Relaxed structures from a DFT study of Pb on Si's site at the 30° Shockley partial in Si (Fd-3m)

They can include metastable forms and reference structures, such as a clean host or a free molecule. Learned potentials proposed many of the starting structures, and made any amorphous part.

The defect in the dipole's cell (PbSi575), relaxed in r2SCAN:
576
Lattice="20.5541 -18.8822 0.9265 19.5229 18.8822 -0.7957 0 0 15.3992" pbc="T T T"
Si 12.001 9.006 -0.307
Si 27.566 9.826 -0.267
Si 16.5 5.888 -0.152
Si 25.379 6.676 -0.178
Si 25.36 9.024 -0.187
Si 14.236 9.804 -0.199
Si 14.262 12.173 -0.176
Si 16.549 3.532 -0.088
Si 23.223 3.534 -0.075
Si 23.17 5.886 -0.127
Si 18.724 6.669 -0.125
Si 18.707 9.025 -0.139
Si 20.93 9.808 -0.135
Si 20.94 12.165 -0.105
Si 16.506 12.951 -0.112
Si 23.159 12.952 -0.133
Si 23.196 15.307 -0.066
Si 21.016 2.742 -0.05
Si 16.59 15.31 -0.023
Si 18.823 16.108 -0.007
Si 12.379 -0.412 0.136
Si 14.55 0.387 0.063
Si 21.115 0.389 0.057
Si 12.421 -2.779 0.262
Si 25.725 -2.744 0.261
Si 28.086 -6.661 0.402
Si 10.288 -6.035 0.433
Si 10.284 -3.727 0.433
Si 30.32 -5.836 0.502
Si 30.323 -3.438 0.473
Si 8.048 -6.725 0.553
Si 5.88 -2.772 0.67
Si 32.603 -2.707 0.834
Si 5.953 -0.392 0.848
Si 3.789 0.411 0.94
Si 39.559 -0.405 1.071
Si 37.37 0.402 1.125
Si 4.065 2.765 1.161
Si 6.333 3.531 1.241
Si 32.825 -0.365 1.282
Si 6.377 5.895 1.317
Si 33.114 3.617 1.437
Si 33.132 5.954 1.481
Si 8.626 6.646 1.516
Si 30.906 2.88 1.649
Si 28.699 6.721 1.607
Si 28.687 9.058 1.629
Si 10.877 9.838 1.578
Si 9.186 -0.625 1.713
Si 10.95 2.691 1.678
Si 13.14 5.87 1.683
Si 26.499 5.911 1.739
Si 15.36 9.028 1.739
Si 24.252 9.804 1.747
Si 13.175 3.509 1.762
Si 26.539 3.562 1.792
Si 19.841 5.882 1.808
Si 15.368 6.666 1.758
Si 22.058 6.667 1.798
Si 22.037 9.019 1.786
Si 17.591 9.809 1.785
Si 17.609 12.168 1.816
Si 24.254 12.152 1.773
Si 19.839 12.954 1.831
Si 28.828 -0.37 1.939
Si 24.472 0.396 1.937
Si 17.678 2.744 1.859
Si 24.345 2.75 1.851
Si 19.894 3.528 1.864
Si 19.9 15.311 1.908
Si 22.122 16.109 1.887
Si 15.595 -0.403 2.037
Si 22.267 -0.397 1.974
Si 11.246 0.365 2.034
Si 17.798 0.392 1.999
Si 17.968 -16.111 2.097
Si 20.193 -15.316 2.078
Si 20.24 -12.959 2.149
Si 20.166 -3.534 2.112
Si 15.721 -2.755 2.122
Si 22.378 -2.75 2.12
Si 15.822 -12.154 2.204
Si 22.47 -12.176 2.166
Si 15.821 -9.806 2.228
Si 22.486 -9.817 2.194
Si 18.037 -9.024 2.19
Si 24.719 -9.038 2.241
Si 18.013 -6.672 2.177
Si 24.707 -6.676 2.219
Si 13.569 -5.906 2.24
Si 20.229 -5.889 2.167
Si 13.524 -3.553 2.188
Si 26.896 -3.523 2.215
Si 11.386 -9.063 2.347
Si 26.938 -5.888 2.298
Si 9.171 -2.884 2.324
Si 29.122 -2.699 2.314
Si 30.891 0.62 2.26
Si 29.201 -9.853 2.4
Si 11.374 -6.726 2.369
Si 31.451 -6.659 2.462
Si 6.943 -5.956 2.498
Si 6.964 -3.618 2.543
Si 33.7 -5.902 2.662
Si 33.747 -3.536 2.741
Si 7.258 0.366 2.695
Si 36.018 -2.771 2.819
Si 2.72 -0.404 2.86
Si 0.531 0.402 2.914
Si 36.292 -0.415 3.04
Si 34.127 0.386 3.133
Si 7.478 2.707 3.148
Si 34.199 2.768 3.309
Si 32.026 6.721 3.424
Si 9.748 3.431 3.533
Si 29.79 3.721 3.541
Si 9.754 5.823 3.475
Si 29.786 6.029 3.543
Si 11.993 9.029 3.531
Si 11.989 6.646 3.576
Si 27.581 9.812 3.583
Si 14.32 2.728 3.725
Si 27.649 2.778 3.71
Si 16.496 5.882 3.699
Si 23.179 5.887 3.72
Si 18.721 6.665 3.726
Si 25.386 6.689 3.668
Si 18.708 9.022 3.71
Si 25.364 9.035 3.663
Si 14.231 9.815 3.65
Si 20.932 9.808 3.714
Si 14.252 12.185 3.677
Si 20.948 12.165 3.742
Si 16.495 12.956 3.742
Si 23.17 12.953 3.715
Si 27.692 0.409 3.833
Si 21.021 2.746 3.798
Si 16.543 3.524 3.764
Si 23.228 3.534 3.772
Si 16.549 15.317 3.821
Si 23.226 15.31 3.778
Si 18.792 16.109 3.841
Si 18.95 -0.394 3.915
Si 25.521 -0.395 3.908
Si 14.439 0.381 3.945
Si 21.153 0.393 3.894
Si 21.278 -16.112 3.996
Si 16.884 -15.311 4.044
Si 23.52 -15.319 4.02
Si 16.839 -3.54 4.048
Si 19.042 -2.748 4.022
Si 12.225 -0.431 4.044
Si 16.917 -12.955 4.11
Si 23.576 -12.96 4.093
Si 19.137 -12.17 4.083
Si 19.144 -9.814 4.112
Si 21.368 -9.032 4.116
Si 21.347 -6.675 4.1
Si 16.9 -5.892 4.102
Si 23.573 -5.896 4.128
Si 23.517 -3.539 4.061
Si 12.414 -2.776 4.12
Si 25.738 -2.743 4.101
Si 25.818 -12.186 4.159
Si 12.507 -9.831 4.243
Si 25.844 -9.818 4.18
Si 14.712 -9.027 4.162
Si 14.691 -6.679 4.153
Si 28.092 -6.658 4.249
Si 28.084 -9.039 4.297
Si 10.244 -5.914 4.29
Si 30.331 -5.84 4.348
Si 10.225 -3.554 4.297
Si 30.345 -3.45 4.276
Si 8.046 -6.724 4.405
Si 5.926 -2.791 4.511
Si 6.135 -0.429 4.634
Si 32.63 -2.732 4.663
Si 3.929 0.393 4.743
Si 30.934 0.617 4.715
Si 32.984 -0.4 5.029
Si 39.494 -0.405 4.958
Si 37.301 0.398 5.024
Si 4.085 2.757 5
Si 6.347 3.52 5.074
Si 6.385 5.888 5.157
Si 33.132 3.616 5.254
Si 33.139 5.953 5.323
Si 30.931 2.869 5.371
Si 8.632 6.644 5.36
Si 10.876 9.839 5.428
Si 10.922 2.677 5.541
Si 13.131 5.857 5.526
Si 28.695 6.725 5.506
Si 28.687 9.061 5.504
Si 13.16 3.493 5.61
Si 26.531 3.567 5.625
Si 26.493 5.915 5.587
Si 15.361 6.659 5.606
Si 22.06 6.666 5.645
Si 15.357 9.024 5.583
Si 22.037 9.018 5.635
Si 17.591 9.804 5.631
Si 24.251 9.802 5.6
Si 24.25 12.149 5.629
Si 28.983 -0.35 5.684
Si 17.683 2.745 5.706
Si 24.339 2.751 5.705
Si 19.898 3.529 5.713
Si 19.844 5.883 5.657
Si 17.613 12.164 5.658
Si 19.844 12.953 5.674
Si 19.909 15.31 5.737
Si 22.133 16.109 5.719
Si 15.63 -0.403 5.843
Si 22.239 -0.398 5.849
Si 17.825 0.393 5.821
Si 24.434 0.397 5.825
Si 20.183 -15.316 5.934
Si 17.954 -16.114 5.955
Si 20.235 -12.959 6.002
Si 15.825 -12.153 6.048
Si 22.465 -12.172 6.018
Si 22.486 -9.813 6.044
Si 18.037 -9.025 6.041
Si 18.011 -6.672 6.03
Si 20.227 -5.89 6.018
Si 13.531 -3.556 6.039
Si 20.16 -3.536 5.956
Si 15.727 -2.755 5.967
Si 22.37 -2.752 5.957
Si 11.089 0.346 5.984
Si 15.821 -9.805 6.078
Si 24.72 -9.033 6.092
Si 24.712 -6.669 6.068
Si 13.575 -5.908 6.083
Si 26.947 -5.877 6.142
Si 26.913 -3.509 6.057
Si 29.153 -2.688 6.106
Si 29.202 -9.854 6.248
Si 11.386 -9.064 6.172
Si 11.378 -6.729 6.17
Si 31.445 -6.657 6.32
Si 9.145 -2.874 6.304
Si 6.937 -5.959 6.353
Si 6.946 -3.622 6.424
Si 33.691 -5.896 6.524
Si 33.731 -3.527 6.612
Si 7.092 0.393 6.649
Si 35.997 -2.763 6.68
Si 2.782 -0.404 6.654
Si 0.589 0.401 6.72
Si 36.153 -0.397 6.936
Si 9.142 -0.622 6.959
Si 33.944 0.424 7.044
Si 7.448 2.722 7.018
Si 34.157 2.786 7.165
Si 9.746 5.824 7.327
Si 32.028 6.722 7.269
Si 9.732 3.438 7.389
Si 29.849 3.547 7.378
Si 29.83 5.908 7.385
Si 11.989 6.631 7.419
Si 12.002 9.004 7.365
Si 27.566 9.825 7.434
Si 27.647 2.796 7.539
Si 16.5 5.888 7.546
Si 25.38 6.675 7.522
Si 25.361 9.024 7.514
Si 14.234 9.808 7.496
Si 14.259 12.178 7.522
Si 27.824 0.461 7.599
Si 14.331 2.733 7.571
Si 16.549 3.532 7.612
Si 23.224 3.534 7.624
Si 23.171 5.886 7.573
Si 18.724 6.669 7.575
Si 18.707 9.025 7.561
Si 20.93 9.808 7.565
Si 20.94 12.165 7.594
Si 16.505 12.952 7.583
Si 23.159 12.952 7.567
Si 16.589 15.312 7.644
Si 23.197 15.307 7.633
Si 25.624 -0.388 7.721
Si 21.016 2.743 7.65
Si 18.823 16.108 7.674
Si 21.291 -16.113 7.837
Si 12.379 -0.412 7.837
Si 18.911 -0.397 7.777
Si 14.551 0.387 7.764
Si 21.115 0.389 7.757
Si 16.861 -15.315 7.898
Si 23.531 -15.322 7.859
Si 23.581 -12.963 7.936
Si 19.13 -12.173 7.935
Si 21.351 -6.675 7.949
Si 16.837 -3.537 7.902
Si 23.502 -3.535 7.894
Si 19.044 -2.75 7.875
Si 25.716 -2.743 7.923
Si 16.907 -12.958 7.961
Si 25.823 -12.194 8.002
Si 19.143 -9.816 7.961
Si 25.844 -9.824 8.027
Si 14.706 -9.031 8.013
Si 21.367 -9.032 7.966
Si 14.681 -6.682 8.006
Si 16.892 -5.891 7.954
Si 23.577 -5.893 7.975
Si 12.421 -2.779 7.963
Si 12.492 -9.815 8.092
Si 28.083 -9.044 8.145
Si 28.085 -6.662 8.096
Si 10.288 -6.035 8.133
Si 10.284 -3.727 8.134
Si 30.327 -3.439 8.094
Si 30.319 -5.836 8.206
Si 8.048 -6.726 8.254
Si 5.88 -2.773 8.369
Si 32.599 -2.71 8.54
Si 5.953 -0.392 8.546
Si 3.789 0.409 8.639
Si 39.556 -0.406 8.764
Si 37.367 0.401 8.817
Si 4.064 2.764 8.86
Si 6.332 3.527 8.94
Si 32.82 -0.368 8.986
Si 6.375 5.891 9.015
Si 33.111 3.617 9.128
Si 33.131 5.954 9.176
Si 8.626 6.641 9.213
Si 28.7 6.718 9.308
Si 28.687 9.056 9.33
Si 10.89 9.804 9.258
Si 9.186 -0.625 9.414
Si 10.95 2.692 9.377
Si 30.905 2.874 9.352
Si 13.138 5.874 9.377
Si 26.502 5.902 9.436
Si 15.358 9.029 9.435
Si 24.252 9.803 9.448
Si 24.347 2.749 9.549
Si 13.174 3.512 9.458
Si 26.545 3.55 9.485
Si 19.841 5.882 9.509
Si 15.367 6.666 9.456
Si 22.058 6.666 9.498
Si 22.037 9.019 9.486
Si 17.589 9.811 9.483
Si 17.609 12.17 9.512
Si 24.254 12.151 9.474
Si 19.839 12.955 9.528
Si 28.796 -0.31 9.599
Si 24.473 0.396 9.633
Si 17.678 2.744 9.559
Si 19.895 3.528 9.565
Si 19.893 15.312 9.6
Si 22.117 16.108 9.582
Si 15.595 -0.401 9.738
Si 22.269 -0.398 9.672
Si 11.246 0.366 9.733
Si 17.8 0.392 9.7
Si 17.967 -16.112 9.792
Si 20.192 -15.317 9.776
Si 20.239 -12.96 9.848
Si 20.174 -3.534 9.809
Si 15.723 -2.754 9.825
Si 22.39 -2.751 9.812
Si 28.999 -2.627 9.804
Si 15.821 -12.155 9.902
Si 22.468 -12.178 9.864
Si 15.821 -9.806 9.927
Si 22.483 -9.819 9.893
Si 18.037 -9.025 9.89
Si 24.716 -9.043 9.94
Si 18.014 -6.672 9.876
Si 24.706 -6.679 9.919
Si 13.569 -5.906 9.94
Si 20.231 -5.889 9.866
Si 13.525 -3.553 9.889
Si 26.839 -3.528 9.881
Si 11.387 -9.064 10.047
Si 26.938 -5.894 9.993
Si 9.17 -2.884 10.025
Si 30.885 0.612 9.964
Si 29.201 -9.859 10.098
Si 11.374 -6.726 10.069
Si 31.466 -6.708 10.141
Si 6.942 -5.956 10.198
Si 6.962 -3.618 10.244
Si 33.703 -5.905 10.368
Si 33.799 -3.534 10.424
Si 7.257 0.365 10.395
Si 36.055 -2.772 10.497
Si 2.718 -0.405 10.557
Si 0.527 0.399 10.61
Si 36.296 -0.414 10.735
Si 34.139 0.412 10.818
Si 7.477 2.705 10.848
Si 34.205 2.786 11.001
Si 32.027 6.719 11.123
Si 9.747 3.43 11.233
Si 29.792 3.717 11.244
Si 9.753 5.821 11.174
Si 29.787 6.026 11.244
Si 11.996 9.02 11.231
Si 11.99 6.641 11.276
Si 27.581 9.811 11.283
Si 14.318 2.733 11.425
Si 27.65 2.776 11.414
Si 16.494 5.883 11.398
Si 23.18 5.885 11.42
Si 18.72 6.666 11.425
Si 25.39 6.68 11.369
Si 18.706 9.024 11.409
Si 25.366 9.028 11.362
Si 14.232 9.81 11.35
Si 20.93 9.809 11.414
Si 14.258 12.18 11.377
Si 20.946 12.166 11.442
Si 16.499 12.957 11.441
Si 23.168 12.953 11.415
Si 27.691 0.41 11.54
Si 21.024 2.744 11.498
Si 16.543 3.526 11.464
Si 23.232 3.531 11.472
Si 16.557 15.317 11.52
Si 23.218 15.31 11.478
Si 18.796 16.107 11.541
Si 18.954 -0.395 11.615
Si 25.518 -0.391 11.609
Si 14.438 0.384 11.645
Si 21.158 0.391 11.595
Si 21.273 -16.117 11.694
Si 16.89 -15.304 11.742
Si 23.514 -15.326 11.719
Si 16.846 -3.539 11.748
Si 19.052 -2.749 11.723
Si 12.225 -0.43 11.743
Si 16.92 -12.951 11.809
Si 23.568 -12.97 11.792
Si 19.139 -12.167 11.782
Si 19.146 -9.812 11.811
Si 21.369 -9.031 11.815
Si 21.35 -6.674 11.8
Si 16.902 -5.892 11.802
Si 23.576 -5.895 11.828
Si 23.521 -3.538 11.762
Si 12.414 -2.775 11.82
Si 25.74 -2.738 11.802
Si 25.809 -12.203 11.858
Si 12.508 -9.833 11.943
Si 25.827 -9.842 11.879
Si 14.712 -9.028 11.862
Si 14.692 -6.679 11.853
Pb 30.371 -3.432 11.926
Si 28.063 -9.076 11.997
Si 28.063 -6.708 11.951
Si 10.244 -5.915 11.99
Si 10.224 -3.554 11.997
Si 8.045 -6.725 12.105
Si 30.329 -6.051 12.055
Si 5.92 -2.792 12.211
Si 6.133 -0.43 12.334
Si 32.855 -2.664 12.394
Si 3.925 0.392 12.443
Si 30.937 0.596 12.422
Si 39.496 -0.406 12.657
Si 33.031 -0.342 12.738
Si 37.303 0.399 12.722
Si 4.082 2.755 12.7
Si 6.345 3.517 12.774
Si 6.383 5.883 12.858
Si 33.133 3.614 12.955
Si 33.138 5.951 13.024
Si 30.933 2.856 13.072
Si 8.63 6.638 13.062
Si 10.885 9.805 13.147
Si 10.921 2.678 13.242
Si 13.128 5.863 13.232
Si 28.695 6.724 13.205
Si 28.687 9.06 13.203
Si 13.158 3.497 13.313
Si 26.537 3.556 13.337
Si 26.496 5.906 13.291
Si 15.361 6.659 13.307
Si 22.06 6.666 13.344
Si 15.357 9.022 13.285
Si 22.036 9.018 13.334
Si 17.59 9.805 13.332
Si 24.251 9.8 13.297
Si 24.249 12.148 13.328
Si 28.968 -0.327 13.417
Si 17.683 2.745 13.405
Si 24.341 2.749 13.407
Si 19.898 3.529 13.411
Si 19.843 5.883 13.355
Si 17.613 12.165 13.36
Si 19.843 12.953 13.376
Si 19.901 15.311 13.445
Si 22.128 16.109 13.422
Si 15.631 -0.402 13.542
Si 17.826 0.393 13.52
Si 24.439 0.396 13.532
Si 20.183 -15.317 13.634
Si 22.243 -0.399 13.552
Si 17.955 -16.113 13.654
Si 20.235 -12.959 13.702
Si 15.826 -12.153 13.748
Si 22.464 -12.173 13.718
Si 22.485 -9.813 13.745
Si 18.038 -9.024 13.741
Si 18.012 -6.672 13.73
Si 20.229 -5.89 13.718
Si 13.532 -3.557 13.737
Si 20.17 -3.535 13.66
Si 15.729 -2.755 13.665
Si 22.384 -2.752 13.667
Si 11.088 0.347 13.683
Si 15.822 -9.805 13.777
Si 24.718 -9.035 13.792
Si 24.713 -6.669 13.769
Si 13.575 -5.909 13.782
Si 26.949 -5.88 13.846
Si 26.881 -3.509 13.782
Si 11.387 -9.066 13.872
Si 11.378 -6.731 13.869
Si 29.2 -9.864 13.951
Si 31.458 -6.706 14.043
Si 9.143 -2.874 14.003
Si 29.059 -2.621 13.982
Si 6.936 -5.959 14.052
Si 6.944 -3.622 14.123
Si 33.697 -5.906 14.222
Si 33.792 -3.536 14.348
Si 7.091 0.393 14.349
Si 36.037 -2.765 14.404
Si 2.78 -0.404 14.355
Si 0.588 0.4 14.421
Si 36.166 -0.396 14.641
Si 9.141 -0.622 14.658
Si 7.448 2.722 14.719
Si 33.968 0.449 14.759
Si 34.168 2.804 14.872
Si 9.746 5.824 15.031
Si 32.029 6.72 14.971
Si 9.732 3.437 15.09
Si 29.849 3.547 15.077
Si 29.831 5.908 15.084
Si 11.988 6.632 15.134
Si 27.834 0.454 15.344
Si 14.331 2.734 15.271
Si 27.649 2.792 15.264
Si 25.63 -0.391 15.43
Si 21.29 -16.113 15.538
Si 18.911 -0.397 15.477
Si 16.87 -15.308 15.6
Si 23.53 -15.323 15.559
Si 23.581 -12.963 15.637
Si 19.133 -12.169 15.635
Si 21.352 -6.673 15.65
Si 16.837 -3.538 15.6
Si 23.508 -3.533 15.618
Si 19.044 -2.75 15.574
Si 16.912 -12.952 15.662
Si 25.823 -12.194 15.702
Si 19.145 -9.813 15.662
Si 25.844 -9.824 15.727
Si 14.707 -9.032 15.713
Si 21.368 -9.03 15.667
Si 14.681 -6.683 15.705
Si 16.892 -5.891 15.653
Si 23.577 -5.891 15.678
Si 12.493 -9.817 15.792
Si 28.083 -9.043 15.846
